Relaxed surfaces of O9Ca6Lu2 (P-3m1)

Miller indices refer to the conventional cell with roughly a = 3.5 Å, c = 22.4 Å. A slab's termination, or an adsorbate's site, needn't be the most stable one. Unless it was free, the lattice is the bulk crystal's, which may come from another functional.

A (0001) slab (6 Ca, 2 Lu and 9 O atoms), relaxed in r2SCAN:
17
Lattice="3.4499 0 0 -1.7249 2.9877 0 0 0 35.9354" pbc="T T F"
O 0 1.992 7.563
Lu 1.725 0.996 8.277
O 0 0 9.769
Ca 0 1.992 11.116
O 1.725 0.996 12.487
Ca 0 0 13.857
O 0 1.992 15.227
Ca 1.725 0.996 16.597
O 0 0 17.968
Ca 0 1.992 19.338
O 1.725 0.996 20.708
Ca 0 0 22.078
O 0 1.992 23.448
Ca 1.725 0.996 24.819
O 0 0 26.166
Lu 0 1.992 27.658
O 1.725 0.996 28.372

A (0001) slab with F added as an adsorbate (18 Ca, 1 F, 6 Lu and 27 O atoms, net moment 1 μB), relaxed in r2SCAN with the first 42 atoms held:
52
Lattice="0 5.9754 0 -5.1748 2.9877 0 0 0 35.9354" pbc="T T F"
O -3.45 1.992 6.313
O 0 1.992 6.313
O -1.725 4.979 6.313
Lu -1.725 0.996 7.027
Lu -3.45 3.984 7.027
Lu 0 3.984 7.027
O 0 0 8.519
O -1.725 2.988 8.519
O -3.45 5.975 8.519
Ca -3.45 1.992 9.866
Ca 0 1.992 9.866
Ca -1.725 4.979 9.866
O -1.725 0.996 11.237
O -3.45 3.984 11.237
O 0 3.984 11.237
Ca 0 0 12.607
Ca -1.725 2.988 12.607
Ca -3.45 5.975 12.607
O -3.45 1.992 13.977
O 0 1.992 13.977
O -1.725 4.979 13.977
Ca -1.725 0.996 15.347
Ca -3.45 3.984 15.347
Ca 0 3.984 15.347
O 0 0 16.718
O -1.725 2.988 16.718
O -3.45 5.975 16.718
Ca -3.45 1.992 18.088
Ca 0 1.992 18.088
Ca -1.725 4.979 18.088
O -1.725 0.996 19.458
O -3.45 3.984 19.458
O 0 3.984 19.458
Ca 0 0 20.828
Ca -1.725 2.988 20.828
Ca -3.45 5.975 20.828
O -3.45 1.992 22.198
O 0 1.992 22.198
O -1.725 4.979 22.198
Ca -1.725 0.996 23.569
Ca -3.45 3.984 23.569
Ca 0 3.984 23.569
O -1.903 3.09 24.878
O 0 5.771 24.878
O -3.273 6.078 24.877
Lu -1.73 4.981 26.29
Lu -3.451 7.967 26.29
O -3.418 3.961 27.167
O -0.004 4.022 27.163
O -1.769 6.947 27.173
Lu -0.006 1.989 27.823
F -5.163 5 29.764

A (0001) slab with F added as an adsorbate (18 Ca, 1 F, 6 Lu and 27 O atoms, net moment 1 μB), relaxed in r2SCAN with the first 42 atoms held:
52
Lattice="0 5.9754 0 -5.1748 2.9877 0 0 0 35.9354" pbc="T T F"
O -3.45 1.992 6.313
O 0 1.992 6.313
O -1.725 4.979 6.313
Lu -1.725 0.996 7.027
Lu -3.45 3.984 7.027
Lu 0 3.984 7.027
O 0 0 8.519
O -1.725 2.988 8.519
O -3.45 5.975 8.519
Ca -3.45 1.992 9.866
Ca 0 1.992 9.866
Ca -1.725 4.979 9.866
O -1.725 0.996 11.237
O -3.45 3.984 11.237
O 0 3.984 11.237
Ca 0 0 12.607
Ca -1.725 2.988 12.607
Ca -3.45 5.975 12.607
O -3.45 1.992 13.977
O 0 1.992 13.977
O -1.725 4.979 13.977
Ca -1.725 0.996 15.347
Ca -3.45 3.984 15.347
Ca 0 3.984 15.347
O 0 0 16.718
O -1.725 2.988 16.718
O -3.45 5.975 16.718
Ca -3.45 1.992 18.088
Ca 0 1.992 18.088
Ca -1.725 4.979 18.088
O -1.725 0.996 19.458
O -3.45 3.984 19.458
O 0 3.984 19.458
Ca 0 0 20.828
Ca -1.725 2.988 20.828
Ca -3.45 5.975 20.828
O -3.45 1.992 22.198
O 0 1.992 22.198
O -1.725 4.979 22.198
Ca -1.725 0.996 23.569
Ca -3.45 3.984 23.569
Ca 0 3.984 23.569
O -1.614 2.876 24.859
O -3.491 6.127 24.859
O -0.074 5.933 24.97
Lu -3.437 1.998 26.384
Lu -5.165 4.99 26.384
O -3.156 4.156 26.515
Lu -1.355 5.194 26.662
O -1.787 1.174 27.214
O -5.052 6.83 27.213
F -4.725 3.248 27.801

A (0001) slab (18 Ca, 6 Lu and 27 O atoms), relaxed in r2SCAN with the first 42 atoms held:
51
Lattice="0 5.9754 0 -5.1748 2.9877 0 0 0 35.9354" pbc="T T F"
O -3.45 1.992 6.313
O 0 1.992 6.313
O -1.725 4.979 6.313
Lu -1.725 0.996 7.027
Lu -3.45 3.984 7.027
Lu 0 3.984 7.027
O 0 0 8.519
O -1.725 2.988 8.519
O -3.45 5.975 8.519
Ca -3.45 1.992 9.866
Ca 0 1.992 9.866
Ca -1.725 4.979 9.866
O -1.725 0.996 11.237
O -3.45 3.984 11.237
O 0 3.984 11.237
Ca 0 0 12.607
Ca -1.725 2.988 12.607
Ca -3.45 5.975 12.607
O -3.45 1.992 13.977
O 0 1.992 13.977
O -1.725 4.979 13.977
Ca -1.725 0.996 15.347
Ca -3.45 3.984 15.347
Ca 0 3.984 15.347
O 0 0 16.718
O -1.725 2.988 16.718
O -3.45 5.975 16.718
Ca -3.45 1.992 18.088
Ca 0 1.992 18.088
Ca -1.725 4.979 18.088
O -1.725 0.996 19.458
O -3.45 3.984 19.458
O 0 3.984 19.458
Ca 0 0 20.828
Ca -1.725 2.988 20.828
Ca -3.45 5.975 20.828
O -3.45 1.992 22.198
O 0 1.992 22.198
O -1.725 4.979 22.198
Ca -1.725 0.996 23.569
Ca -3.45 3.984 23.569
Ca 0 3.984 23.569
O -1.726 2.989 24.917
O -3.447 5.978 24.916
O 0 5.973 24.916
Lu -3.45 1.992 26.408
Lu -0.001 1.992 26.407
Lu -1.725 4.98 26.408
O -1.724 0.997 27.12
O -3.451 3.984 27.119
O 0 3.983 27.12

A (0001) slab (18 Ca, 6 Lu and 27 O atoms), relaxed in HSE06+D4 with the first 42 atoms held:
51
Lattice="0 5.9754 0 -5.1748 2.9877 0 0 0 35.9354" pbc="T T F"
O -3.45 1.992 6.313
O 0 1.992 6.313
O -1.725 4.979 6.313
Lu -1.725 0.996 7.027
Lu -3.45 3.984 7.027
Lu 0 3.984 7.027
O 0 0 8.519
O -1.725 2.988 8.519
O -3.45 5.975 8.519
Ca -3.45 1.992 9.866
Ca 0 1.992 9.866
Ca -1.725 4.979 9.866
O -1.725 0.996 11.237
O -3.45 3.984 11.237
O 0 3.984 11.237
Ca 0 0 12.607
Ca -1.725 2.988 12.607
Ca -3.45 5.975 12.607
O -3.45 1.992 13.977
O 0 1.992 13.977
O -1.725 4.979 13.977
Ca -1.725 0.996 15.347
Ca -3.45 3.984 15.347
Ca 0 3.984 15.347
O 0 0 16.718
O -1.725 2.988 16.718
O -3.45 5.975 16.718
Ca -3.45 1.992 18.088
Ca 0 1.992 18.088
Ca -1.725 4.979 18.088
O -1.725 0.996 19.458
O -3.45 3.984 19.458
O 0 3.984 19.458
Ca 0 0 20.828
Ca -1.725 2.988 20.828
Ca -3.45 5.975 20.828
O -3.45 1.992 22.198
O 0 1.992 22.198
O -1.725 4.979 22.198
Ca -1.725 0.996 23.569
Ca -3.45 3.984 23.569
Ca 0 3.984 23.569
O 0 0 24.904
O -1.725 2.988 24.904
O -3.45 5.975 24.904
Lu -3.45 1.992 26.393
Lu 0 1.992 26.393
Lu -1.725 4.979 26.393
O -1.725 0.996 27.101
O -3.45 3.984 27.101
O 0 3.984 27.101
